Relaxed structures from a DFT study of N on O's site in amorphous Ga-Zn oxide (Ga:Zn = 2:1)

They can include metastable forms and reference structures, such as a clean host or a free molecule. Learned potentials proposed many of the starting structures, and made any amorphous part.

A periodic cell (Ga48NO95Zn24, charge +1), relaxed in r2SCAN:
168
Lattice="12.8389 0 0 0 12.8389 0 0 0 12.8389" pbc="T T T"
O 1.474 4.061 0.025
Zn 9.299 7.81 0.094
Zn 4.577 8.288 0.249
O 11.243 10.754 0.201
Ga 12.471 3.982 0.28
O 11.824 2.216 0.411
O 0.657 12.568 0.427
O 4.726 6.393 0.487
O 5.209 12.257 0.622
O 6.89 4.588 0.734
Ga 10.058 1.412 0.897
O 5.911 9.553 0.865
Zn 3.341 11.359 0.938
Zn 2.712 2.836 0.971
O 9.212 12.505 0.953
O 7.698 7.579 1.215
O 3.194 9.257 1.232
Ga 7.211 2.823 1.295
Ga 11.943 6.661 1.448
O 10.771 8.062 1.442
Ga 12.768 1.002 1.49
O 8.996 2.719 1.673
Ga 1.435 8.848 1.689
O 11.69 4.842 1.766
Ga 11.322 9.82 1.77
Ga 7.404 5.928 1.943
O 1.312 1.998 2.134
O 3.946 3.858 2.123
Ga 4.374 5.673 2.14
O 0.752 7.139 2.179
Ga 7.081 9.016 2.251
O 11.174 0.804 2.444
O 0.227 10.148 2.357
O 7.435 10.858 2.499
Zn 5.79 11.886 2.575
Zn 10.13 4.025 2.655
Ga 8.988 11.804 2.676
O 9.004 5.614 2.774
O 6.377 2.395 2.914
O 3.835 11.513 2.859
O 5.971 5.847 3.084
Zn 3.957 9.5 3.088
O 10.236 10.528 3.061
O 3.306 6.554 3.293
Ga 1.567 6.074 3.471
Ga 4.754 3.036 3.599
O 5.659 8.862 3.553
O 8.725 0.411 3.849
Ga 1.719 2.482 3.818
O 2.175 9.211 3.754
O 8.205 8.342 3.937
O 1.319 4.334 3.997
Ga 10.447 1.275 4.106
O 3.428 1.75 4.054
Ga 0.969 10.619 4.052
O 5.678 0.055 4.217
Ga 9.177 6.765 4.19
Ga 7.075 1.238 4.308
O 10.155 3.05 4.322
Ga 3.616 12.69 4.335
O 1.656 12.298 4.416
O 10.83 7.531 4.46
Zn 10.482 9.537 4.729
Zn 5.147 6.021 4.836
Ga 6.779 8.804 5.007
O 4.853 4.085 5.1
O 0.93 6.732 5.09
O 12.4 10.192 5.165
O 0.608 2.271 5.252
Zn 2.395 8.054 5.308
O 11.353 0.393 5.384
Zn 8.782 3.593 5.57
O 8.709 5.612 5.585
Ga 12.037 6.822 5.618
Zn 0.409 0.384 5.7
O 7.224 2.397 5.707
Ga 0.505 4.05 5.724
O 3.771 6.852 6.042
O 6.822 10.311 6.025
O 6.393 7.272 6.053
O 3.929 12.105 6.149
O 11.785 5.038 6.151
O 9.874 10.354 6.33
Zn 10.655 11.996 6.545
O 1.815 9.3 6.596
Zn 5.643 3.241 6.658
Ga 0.043 9.57 6.819
Ga 5.403 11.153 6.853
O 1.758 4.28 7.045
Ga 7.899 6.527 6.955
Ga 3.084 5.548 7.113
O 11.953 7.943 7.105
O 8.871 8.049 7.226
Zn 4.969 7.904 7.252
Zn 8.312 10.007 7.31
O 1.22 0.16 7.427
O 9.466 3.393 7.439
Ga 3.039 0.078 7.574
O 4.62 9.69 7.639
Ga 10.824 4.564 7.761
O 4.334 4.453 7.904
O 3.862 1.634 7.992
Zn 2.741 9.845 8.082
Ga 10.447 7.847 8.162
O 5.939 12.246 8.229
O 12.83 10.576 8.303
O 7.444 5.571 8.416
O 2.133 6.523 8.407
O 10.931 12.322 8.396
O 6.431 2.957 8.508
Zn 2.88 3.156 8.506
O 12.349 4.071 8.629
O 10.199 6.073 8.734
Ga 8.259 2.907 8.753
Zn 5.565 1.242 8.905
Ga 0.78 5.367 9.024
O 4.814 7.074 9.046
O 2.783 11.646 9.05
O 7.819 10.431 9.14
Ga 0.862 12.182 9.119
Zn 5.751 4.822 9.15
O 8.315 1.167 9.472
O 10.468 9.161 9.481
Ga 11.376 10.824 9.52
Ga 10.018 0.455 9.637
Zn 0.048 2.456 9.63
O 11.022 1.974 9.82
Ga 3.104 7.361 9.755
O 1.804 4.014 9.907
O 7.913 7.768 9.921
O 2.582 9.098 9.931
Ga 6.482 11.511 9.865
Ga 8.58 5.891 9.982
O 12.714 6.67 9.997
O 1.134 0.972 10.069
O 8.821 3.993 10.204
Ga 6.16 7.533 10.22
Ga 8.777 9.368 10.283
Ga 3.359 10.652 10.61
O 0.002 11.312 10.624
O 5.549 0.344 10.653
O 10.09 11.747 10.687
O 6.456 5.779 10.855
N 5.227 10.315 10.966
Ga 10.174 3.027 11.064
Ga 11.392 6.039 11.117
O 5.208 8.818 11.171
O 2.549 6.561 11.31
Zn 7.663 0.972 11.42
O 11.494 4.211 11.514
Ga 2.554 4.691 11.49
O 9.659 6.501 11.468
O 4.27 4.07 11.568
Zn 0.872 7.63 11.599
O 7.549 11.79 11.639
Zn 1.825 0.498 11.793
O 9.403 1.672 12.006
O 2.562 11.45 12.019
O 8.883 9.541 12.099
Ga 4.983 0.944 12.342
Ga 5.579 5.059 12.315
Ga 0.197 10.95 12.418
Ga 9.518 11.306 12.371
O 3.286 1.441 12.645
O 12.483 6.415 12.566
Ga 6.195 10.937 12.582
O 6.5 1.929 12.71
O 0.739 9.17 12.754

A periodic cell (Ga48NO95Zn24, charge +1), relaxed in HSE06:
168
Lattice="12.8389 0 0 0 12.8389 0 0 0 12.8389" pbc="T T T"
O 1.452 4.053 0.025
Zn 9.301 7.812 0.098
O 11.248 10.74 0.204
Ga 12.459 3.968 0.292
Zn 4.58 8.296 0.257
O 11.816 2.209 0.413
O 0.644 12.56 0.415
O 4.718 6.401 0.502
O 5.213 12.25 0.618
O 6.875 4.595 0.738
Ga 10.054 1.412 0.895
O 5.923 9.552 0.858
Zn 3.349 11.362 0.935
O 9.228 12.498 0.945
Zn 2.721 2.836 0.952
O 7.705 7.583 1.227
O 3.191 9.263 1.24
Ga 7.206 2.831 1.293
Ga 11.955 6.661 1.448
O 10.784 8.058 1.441
Ga 12.768 0.996 1.481
O 8.991 2.72 1.66
Ga 1.436 8.85 1.69
O 11.684 4.848 1.76
Ga 11.33 9.814 1.772
Ga 7.395 5.933 1.944
O 1.311 1.988 2.125
O 3.941 3.857 2.134
Ga 4.37 5.668 2.145
O 0.759 7.141 2.178
Ga 7.081 9.022 2.253
O 11.177 0.806 2.437
O 0.231 10.137 2.366
O 7.443 10.861 2.487
Zn 10.117 4.029 2.65
Zn 5.796 11.89 2.577
Ga 8.995 11.801 2.667
O 8.986 5.615 2.783
O 6.38 2.403 2.913
O 3.842 11.524 2.864
O 5.963 5.858 3.08
Zn 3.953 9.517 3.092
O 10.238 10.524 3.052
O 3.3 6.536 3.299
Ga 1.565 6.071 3.468
Ga 4.755 3.029 3.596
O 5.662 8.886 3.553
O 8.732 0.409 3.834
Ga 1.717 2.486 3.801
O 2.181 9.213 3.77
O 8.195 8.34 3.938
O 3.424 1.752 4.048
O 1.308 4.332 3.983
Ga 10.455 1.271 4.098
Ga 0.974 10.614 4.055
O 5.684 0.074 4.208
Ga 9.17 6.771 4.189
Ga 7.089 1.243 4.296
O 10.158 3.041 4.309
Ga 3.618 12.697 4.335
O 1.664 12.286 4.422
O 10.818 7.532 4.473
Zn 10.495 9.555 4.734
Zn 5.139 6.014 4.836
Ga 6.776 8.814 5.003
O 4.872 4.074 5.094
O 0.917 6.725 5.077
O 0.614 2.276 5.237
O 12.414 10.184 5.168
Zn 2.377 8.043 5.319
O 11.355 0.392 5.378
Zn 8.804 3.596 5.571
O 8.708 5.624 5.588
Ga 12.032 6.82 5.616
Zn 0.417 0.392 5.696
O 7.247 2.394 5.693
Ga 0.517 4.05 5.714
O 3.766 6.842 6.047
O 6.394 7.283 6.047
O 6.818 10.317 6.023
O 11.799 5.036 6.15
O 3.944 12.129 6.152
O 9.867 10.38 6.322
Zn 5.67 3.232 6.643
O 1.798 9.262 6.629
Zn 10.641 12.024 6.563
Ga 0.038 9.569 6.825
Ga 7.9 6.544 6.947
Ga 5.406 11.162 6.853
O 1.783 4.261 7.019
Ga 3.087 5.541 7.118
O 11.941 7.947 7.096
Zn 4.965 7.904 7.243
O 8.861 8.062 7.244
Zn 8.309 10.022 7.306
O 1.228 0.158 7.427
O 9.478 3.404 7.445
Ga 3.041 0.079 7.579
O 4.611 9.695 7.598
Ga 10.84 4.568 7.757
O 4.341 4.456 7.908
O 3.862 1.62 8.025
Zn 2.751 9.849 8.079
Ga 10.445 7.86 8.154
O 5.946 12.233 8.242
O 12.802 10.604 8.284
O 7.452 5.597 8.415
O 2.127 6.502 8.409
O 10.907 12.336 8.411
O 6.449 2.955 8.492
Zn 2.886 3.163 8.49
O 12.361 4.076 8.625
O 10.204 6.082 8.709
Ga 8.273 2.908 8.753
Zn 5.576 1.235 8.91
O 4.804 7.099 9.038
O 2.78 11.639 9.047
Zn 5.777 4.817 9.128
Ga 0.78 5.365 9.05
O 7.815 10.416 9.149
Ga 0.862 12.174 9.112
O 8.321 1.18 9.479
O 10.459 9.171 9.471
Ga 11.364 10.837 9.52
Zn 0.036 2.446 9.627
Ga 10.016 0.47 9.658
Ga 3.097 7.353 9.745
O 11.01 1.993 9.829
O 1.81 4.013 9.91
O 2.593 9.09 9.926
Ga 6.482 11.496 9.875
Ga 8.616 5.905 9.952
O 12.708 6.663 10.007
O 7.901 7.753 9.952
O 1.112 0.955 10.068
O 8.822 4.009 10.196
Ga 6.145 7.517 10.224
Ga 8.772 9.352 10.281
Ga 3.359 10.643 10.606
O 0.004 11.286 10.613
O 5.566 0.346 10.662
O 10.103 11.766 10.702
O 6.381 5.763 10.849
N 5.225 10.294 10.965
Ga 10.16 3.04 11.071
Ga 11.401 6.039 11.139
O 5.221 8.83 11.169
O 2.545 6.552 11.296
Zn 7.659 0.962 11.429
O 11.477 4.216 11.536
Ga 2.535 4.688 11.501
O 9.671 6.51 11.453
Zn 0.877 7.634 11.602
O 7.546 11.775 11.636
O 4.222 4.038 11.681
Zn 1.827 0.483 11.786
O 9.398 1.682 12.006
O 2.57 11.442 12.012
O 8.902 9.54 12.089
Ga 4.986 0.939 12.344
Ga 5.55 5.06 12.33
Ga 0.189 10.945 12.41
Ga 9.531 11.296 12.37
O 12.491 6.426 12.571
Ga 6.19 10.935 12.576
O 3.287 1.413 12.654
O 6.497 1.919 12.725
O 0.748 9.175 12.758

A periodic cell (Ga48NO95Zn24, net moment 1 μB), relaxed in r2SCAN:
168
Lattice="12.8389 0 0 0 12.8389 0 0 0 12.8389" pbc="T T T"
O 1.459 4.014 0.052
Zn 9.297 7.815 0.071
Zn 4.492 8.22 0.239
O 11.24 10.768 0.178
Ga 12.463 3.978 0.286
O 11.83 2.208 0.423
O 0.665 12.568 0.434
O 4.765 6.32 0.557
O 5.213 12.252 0.574
O 5.906 9.514 0.716
O 6.921 4.58 0.763
Ga 10.072 1.408 0.892
Zn 3.347 11.353 0.906
O 9.223 12.515 0.947
Zn 2.715 2.806 0.983
O 7.706 7.578 1.212
Ga 7.243 2.828 1.335
O 3.181 9.252 1.252
Ga 11.947 6.667 1.426
O 10.77 8.065 1.423
Ga 12.78 0.997 1.505
O 9.025 2.705 1.701
Ga 1.42 8.847 1.673
Ga 11.318 9.827 1.739
O 11.693 4.851 1.768
Ga 7.391 5.939 1.958
O 1.312 1.99 2.178
O 3.932 3.819 2.164
Ga 4.385 5.627 2.188
O 0.756 7.134 2.171
Ga 7.035 9.042 2.152
O 11.186 0.788 2.448
O 0.216 10.136 2.361
O 7.411 10.865 2.437
Zn 5.781 11.929 2.519
Ga 8.974 11.794 2.65
Zn 10.14 4.038 2.657
O 9.001 5.616 2.774
O 3.834 11.524 2.836
O 6.396 2.385 2.938
O 10.224 10.523 3.029
O 5.985 5.83 3.13
Zn 3.942 9.511 3.09
O 3.315 6.534 3.327
Ga 1.566 6.089 3.481
O 5.663 8.871 3.489
Ga 4.768 3.003 3.616
O 8.73 0.39 3.841
O 2.172 9.213 3.772
Ga 1.733 2.501 3.852
O 8.228 8.358 3.933
O 1.321 4.349 4.021
Ga 10.44 1.274 4.09
O 3.434 1.735 4.074
Ga 0.955 10.61 4.059
O 5.686 0.045 4.197
Ga 9.174 6.774 4.181
Ga 7.09 1.218 4.318
O 10.177 3.052 4.314
Ga 3.604 12.678 4.327
O 10.834 7.531 4.443
O 1.641 12.296 4.406
Zn 10.447 9.526 4.695
Zn 5.121 6.023 4.867
Ga 6.775 8.808 4.956
O 4.871 4.075 5.094
O 0.917 6.756 5.088
O 12.365 10.212 5.161
O 0.698 2.308 5.348
Zn 2.403 8.055 5.328
O 11.353 0.428 5.387
Zn 8.821 3.608 5.57
O 8.733 5.628 5.589
Ga 12.024 6.826 5.618
Zn 0.404 0.404 5.69
O 7.273 2.391 5.697
Ga 0.551 4.102 5.771
O 6.41 7.289 6.034
O 6.775 10.289 6.015
O 3.785 6.886 6.078
O 3.91 12.107 6.136
O 11.793 5.047 6.163
O 9.802 10.397 6.247
Zn 10.654 11.993 6.514
Zn 5.697 3.265 6.624
O 1.792 9.336 6.567
Ga 0.02 9.579 6.809
Ga 5.379 11.163 6.858
Ga 7.912 6.551 6.951
O 1.739 4.436 7.129
O 11.934 7.951 7.1
Ga 3.144 5.652 7.259
Zn 5.034 7.948 7.282
O 8.877 8.066 7.276
Zn 8.293 10.012 7.286
O 1.173 0.138 7.421
O 9.515 3.388 7.427
Ga 2.992 0.05 7.565
O 4.587 9.715 7.661
Ga 10.854 4.572 7.789
O 4.341 4.407 7.887
O 3.792 1.619 7.984
Zn 2.691 9.763 8.11
O 5.994 12.343 8.133
Ga 10.46 7.834 8.201
O 12.808 10.54 8.318
O 6.47 2.974 8.445
O 7.499 5.553 8.393
O 10.931 12.298 8.368
Zn 2.864 3.171 8.496
O 2.258 6.578 8.59
Ga 8.289 2.901 8.72
O 12.373 4.109 8.669
Zn 5.52 1.312 8.829
O 10.205 6.069 8.764
Ga 0.845 5.412 9.04
O 4.916 6.957 8.955
O 2.742 11.63 9.024
Zn 5.779 4.844 9.085
O 7.837 10.476 9.113
Ga 0.845 12.17 9.12
O 8.354 1.166 9.439
O 10.436 9.155 9.505
Ga 11.358 10.811 9.526
Ga 10.051 0.459 9.608
Zn 0.096 2.493 9.657
O 11.072 1.96 9.826
Ga 6.555 11.669 9.781
O 1.803 3.992 9.932
O 2.514 9.095 9.944
Ga 8.555 5.866 10.005
O 12.686 6.696 9.969
Ga 3.328 7.425 9.995
O 7.84 7.759 10.003
O 1.139 0.962 10.072
O 8.856 3.969 10.177
Ga 6.109 7.408 10.332
Ga 8.718 9.364 10.27
O 5.678 0.568 10.623
Ga 3.353 10.621 10.584
O 12.825 11.315 10.62
O 10.108 11.77 10.677
N 5.217 10.735 10.8
O 6.515 5.62 10.851
Ga 10.197 3.014 11.048
Ga 11.386 6.03 11.092
O 4.744 8.191 11.188
Zn 7.662 1.028 11.408
O 2.471 6.513 11.374
O 11.501 4.205 11.517
Ga 2.537 4.673 11.528
O 9.652 6.481 11.472
Zn 0.852 7.644 11.545
O 7.585 11.831 11.629
O 4.24 4.022 11.66
Zn 1.835 0.476 11.784
O 9.405 1.692 12.009
O 2.523 11.403 12.007
O 8.874 9.552 12.086
Ga 5.006 0.983 12.333
Ga 5.588 5.007 12.341
Ga 9.496 11.326 12.345
Ga 0.21 10.952 12.408
O 12.472 6.414 12.546
Ga 6.169 10.931 12.468
O 3.29 1.398 12.67
O 6.515 1.944 12.768
O 0.714 9.16 12.75

A periodic cell (Ga48NO95Zn24, net moment 1 μB), relaxed in HSE06:
168
Lattice="12.8389 0 0 0 12.8389 0 0 0 12.8389" pbc="T T T"
O 1.446 4.007 0.049
Zn 9.296 7.821 0.078
Zn 4.502 8.22 0.239
O 11.241 10.752 0.184
Ga 12.457 3.974 0.296
O 11.825 2.21 0.429
O 0.646 12.564 0.417
O 4.759 6.316 0.566
O 5.216 12.248 0.572
O 5.916 9.513 0.711
O 6.91 4.583 0.769
Ga 10.07 1.411 0.893
Zn 3.36 11.347 0.904
O 9.24 12.51 0.942
Zn 2.719 2.801 0.969
O 7.71 7.581 1.225
Ga 7.238 2.833 1.334
O 3.18 9.252 1.256
Ga 11.956 6.667 1.43
O 10.783 8.062 1.424
Ga 12.779 0.994 1.493
O 9.02 2.708 1.691
Ga 1.422 8.846 1.667
Ga 11.325 9.821 1.746
O 11.691 4.857 1.766
Ga 7.384 5.942 1.961
O 1.316 1.974 2.169
O 3.932 3.811 2.166
Ga 4.384 5.615 2.189
O 0.764 7.135 2.169
Ga 7.034 9.046 2.157
O 11.189 0.794 2.44
O 0.223 10.124 2.367
O 7.419 10.868 2.423
Zn 5.787 11.93 2.526
Ga 8.981 11.792 2.642
Zn 10.129 4.043 2.654
O 8.987 5.619 2.784
O 3.842 11.531 2.842
O 6.397 2.388 2.935
O 10.226 10.521 3.024
O 5.978 5.838 3.125
Zn 3.938 9.522 3.091
O 3.313 6.51 3.33
Ga 1.565 6.083 3.477
O 5.666 8.893 3.491
Ga 4.767 2.994 3.611
O 8.737 0.39 3.828
Ga 1.731 2.502 3.836
O 2.181 9.211 3.789
O 8.215 8.356 3.934
O 1.312 4.345 4.005
Ga 10.448 1.27 4.083
O 3.428 1.735 4.069
Ga 0.962 10.6 4.062
O 5.692 0.063 4.194
Ga 9.167 6.782 4.183
Ga 7.102 1.223 4.309
O 10.18 3.043 4.304
Ga 3.603 12.681 4.329
O 1.648 12.281 4.412
O 10.822 7.533 4.459
Zn 10.462 9.546 4.706
Zn 5.106 6.016 4.862
Ga 6.771 8.813 4.955
O 4.887 4.064 5.084
O 0.904 6.745 5.075
O 12.382 10.196 5.162
O 0.692 2.309 5.323
Zn 2.384 8.041 5.339
O 11.354 0.418 5.376
Zn 8.844 3.611 5.575
O 8.729 5.639 5.592
Ga 12.019 6.824 5.618
Zn 0.409 0.409 5.685
O 7.293 2.39 5.684
Ga 0.557 4.099 5.759
O 6.407 7.297 6.03
O 6.774 10.295 6.011
O 3.776 6.875 6.084
O 3.921 12.123 6.14
O 11.805 5.045 6.163
O 9.805 10.419 6.252
Zn 10.634 12.026 6.54
Zn 5.72 3.261 6.609
O 1.777 9.299 6.598
Ga 0.015 9.574 6.815
Ga 7.909 6.564 6.945
Ga 5.387 11.171 6.857
O 1.766 4.405 7.097
O 11.921 7.953 7.095
Ga 3.141 5.64 7.262
Zn 5.025 7.94 7.279
O 8.864 8.077 7.285
Zn 8.291 10.026 7.282
O 1.182 0.14 7.418
O 9.528 3.401 7.436
Ga 2.995 0.052 7.569
O 4.591 9.718 7.631
Ga 10.867 4.583 7.789
O 4.349 4.408 7.884
O 3.792 1.604 8.019
Zn 2.711 9.772 8.102
O 6.004 12.338 8.138
Ga 10.45 7.846 8.193
O 12.777 10.572 8.294
O 6.488 2.971 8.431
O 7.497 5.577 8.393
O 10.912 12.32 8.388
Zn 2.864 3.178 8.467
O 2.251 6.555 8.593
Ga 8.302 2.905 8.723
O 12.386 4.125 8.668
O 10.201 6.081 8.743
Zn 5.532 1.31 8.835
O 4.905 6.962 8.954
O 2.736 11.624 9.02
Zn 5.792 4.835 9.074
Ga 0.844 5.417 9.077
O 7.832 10.474 9.122
Ga 0.841 12.164 9.11
O 8.366 1.182 9.45
O 10.425 9.168 9.493
Ga 11.345 10.824 9.524
Ga 10.056 0.478 9.636
Zn 0.092 2.494 9.662
O 11.066 1.985 9.837
Ga 6.558 11.67 9.787
O 1.802 3.983 9.934
O 2.529 9.089 9.934
Ga 8.569 5.88 9.987
O 12.674 6.694 9.984
Ga 3.328 7.419 9.995
O 7.827 7.754 10.022
O 1.114 0.943 10.071
O 8.856 3.986 10.173
Ga 6.098 7.387 10.332
Ga 8.711 9.355 10.267
O 5.69 0.564 10.629
Ga 3.343 10.617 10.582
O 12.829 11.284 10.608
O 10.123 11.79 10.695
O 6.486 5.605 10.849
N 5.21 10.741 10.803
Ga 10.186 3.031 11.055
Ga 11.386 6.034 11.114
O 4.741 8.175 11.187
Zn 7.664 1.024 11.419
O 2.46 6.499 11.358
O 11.484 4.215 11.539
Ga 2.528 4.664 11.531
O 9.655 6.494 11.46
Zn 0.851 7.643 11.55
O 7.584 11.821 11.63
O 4.218 4.014 11.709
Zn 1.837 0.462 11.777
O 9.406 1.703 12.012
O 2.531 11.399 12.005
O 8.886 9.553 12.076
Ga 5.01 0.977 12.332
Ga 5.575 5.008 12.348
Ga 9.504 11.319 12.345
Ga 0.197 10.947 12.4
Ga 6.172 10.933 12.471
O 12.473 6.42 12.554
O 3.295 1.387 12.66
O 6.513 1.934 12.78
O 0.721 9.165 12.751

A periodic cell (Ga48NO95Zn24, charge -1), relaxed in r2SCAN:
168
Lattice="12.8389 0 0 0 12.8389 0 0 0 12.8389" pbc="T T T"
O 1.362 4.025 0.092
Zn 9.243 7.84 0.099
O 11.198 10.766 0.193
Ga 12.38 3.963 0.264
Zn 4.4 8.187 0.29
O 11.829 2.177 0.368
O 0.72 12.517 0.377
O 5.269 12.161 0.492
O 5.865 9.472 0.661
O 6.89 4.596 0.799
O 4.871 6.378 0.793
Ga 10.076 1.394 0.878
Zn 2.832 2.889 0.889
Zn 3.389 11.308 0.867
O 9.216 12.512 0.941
Ga 7.231 2.841 1.293
O 7.708 7.573 1.302
O 3.149 9.271 1.269
Ga 12.832 0.986 1.43
Ga 11.849 6.681 1.388
O 10.687 8.091 1.481
O 9.017 2.69 1.68
O 11.624 4.861 1.727
Ga 1.389 8.851 1.674
Ga 11.282 9.833 1.762
Ga 7.335 5.927 2.014
O 1.392 1.945 2.079
O 0.676 7.137 2.11
Ga 6.971 9.055 2.102
O 3.861 3.837 2.305
Ga 4.361 5.627 2.346
O 11.24 0.786 2.407
O 0.187 10.141 2.353
O 7.412 10.843 2.403
Zn 5.802 11.951 2.448
Ga 8.967 11.782 2.637
Zn 10.101 4.024 2.655
O 8.949 5.581 2.833
O 3.868 11.519 2.805
O 6.399 2.397 2.917
Zn 3.943 9.508 3.1
O 10.229 10.548 3.064
O 5.986 5.79 3.259
O 3.196 6.623 3.283
Ga 1.483 6.072 3.413
O 5.684 8.869 3.502
Ga 1.749 2.499 3.749
Ga 4.787 2.972 3.661
O 2.155 9.222 3.746
O 8.77 0.388 3.812
O 1.254 4.328 3.93
O 8.33 8.363 4.046
Ga 0.935 10.606 4.046
O 5.736 0.046 4.139
Ga 10.497 1.251 4.06
O 3.437 1.716 4.074
Ga 9.186 6.73 4.232
Ga 7.135 1.228 4.275
O 10.218 3.027 4.302
Ga 3.611 12.672 4.288
O 10.867 7.462 4.442
O 1.661 12.27 4.382
Zn 10.399 9.446 4.679
Zn 5.305 5.928 5.039
Ga 6.824 8.809 4.958
O 0.919 6.718 5.063
O 0.682 2.268 5.226
O 4.903 4.012 5.172
Zn 2.425 8 5.244
O 12.371 10.183 5.154
O 11.393 0.396 5.364
Zn 8.896 3.582 5.603
Ga 12.042 6.781 5.641
Zn 0.449 0.393 5.674
O 7.34 2.381 5.659
Ga 0.559 4.047 5.712
O 8.765 5.615 5.668
O 3.815 6.84 6.026
O 6.854 10.308 5.992
O 6.48 7.289 6.067
O 3.963 12.159 6.093
O 11.824 4.998 6.17
O 9.857 10.347 6.243
Zn 10.701 11.948 6.477
O 1.811 9.232 6.558
Zn 5.778 3.244 6.663
Ga 0.047 9.542 6.789
Ga 5.44 11.203 6.782
O 1.859 4.284 6.972
Ga 7.978 6.564 7.042
O 11.96 7.926 7.103
Ga 3.091 5.626 7.185
Zn 5.002 7.97 7.184
Zn 8.356 10.005 7.291
O 1.226 0.115 7.403
O 8.935 8.058 7.421
Ga 3.049 0.065 7.546
O 9.553 3.388 7.466
O 4.601 9.757 7.51
Ga 10.906 4.556 7.832
O 3.837 1.63 7.994
O 4.351 4.526 7.956
Zn 2.739 9.731 8.066
O 6.033 12.325 8.112
Ga 10.554 7.774 8.287
O 12.814 10.546 8.278
O 10.895 12.275 8.343
O 6.479 2.96 8.412
Zn 2.905 3.2 8.451
O 7.502 5.569 8.456
O 2.227 6.521 8.555
Ga 8.271 2.977 8.749
O 12.468 4.097 8.659
Zn 5.583 1.302 8.826
O 10.31 6.024 8.835
O 4.932 7.252 8.951
O 2.829 11.607 8.978
Zn 5.671 5.205 9.113
O 7.977 10.52 9.102
Ga 0.917 12.109 9.102
Ga 0.835 5.441 9.186
O 8.373 1.208 9.443
Ga 11.36 10.819 9.511
Ga 10.058 0.475 9.583
Zn 0.143 2.45 9.632
O 10.485 9.125 9.574
O 11.104 1.969 9.81
Ga 6.583 11.616 9.753
O 1.837 3.958 9.946
O 12.6 6.759 9.939
O 2.644 9.083 9.901
Ga 3.269 7.337 10.014
O 1.164 0.904 10.053
O 7.577 7.861 10.146
O 8.846 3.995 10.212
Ga 8.179 5.87 10.249
Ga 5.824 8.388 10.239
Ga 8.727 9.298 10.264
Ga 3.556 10.597 10.501
O 5.67 0.476 10.588
N 5.451 10.286 10.609
O 0.03 11.247 10.595
O 10.185 11.825 10.703
O 6.46 5.377 10.868
Ga 10.184 3.009 11.021
Ga 11.202 6.05 10.964
O 2.199 6.455 11.276
Zn 7.672 1.029 11.375
O 4.604 7.625 11.359
O 11.44 4.252 11.499
O 9.486 6.538 11.455
Zn 0.684 7.686 11.537
Ga 2.439 4.67 11.582
O 7.598 11.829 11.596
Zn 1.93 0.419 11.74
O 2.787 11.45 11.9
O 9.418 1.678 11.996
O 4.077 4.082 12.083
O 8.854 9.568 12.087
Ga 5.033 0.908 12.301
Ga 6.191 10.833 12.347
Ga 9.463 11.343 12.314
Ga 5.519 5.158 12.389
Ga 0.118 10.945 12.396
O 12.214 6.553 12.466
O 3.335 1.378 12.662
O 0.725 9.2 12.736
O 6.525 1.889 12.758
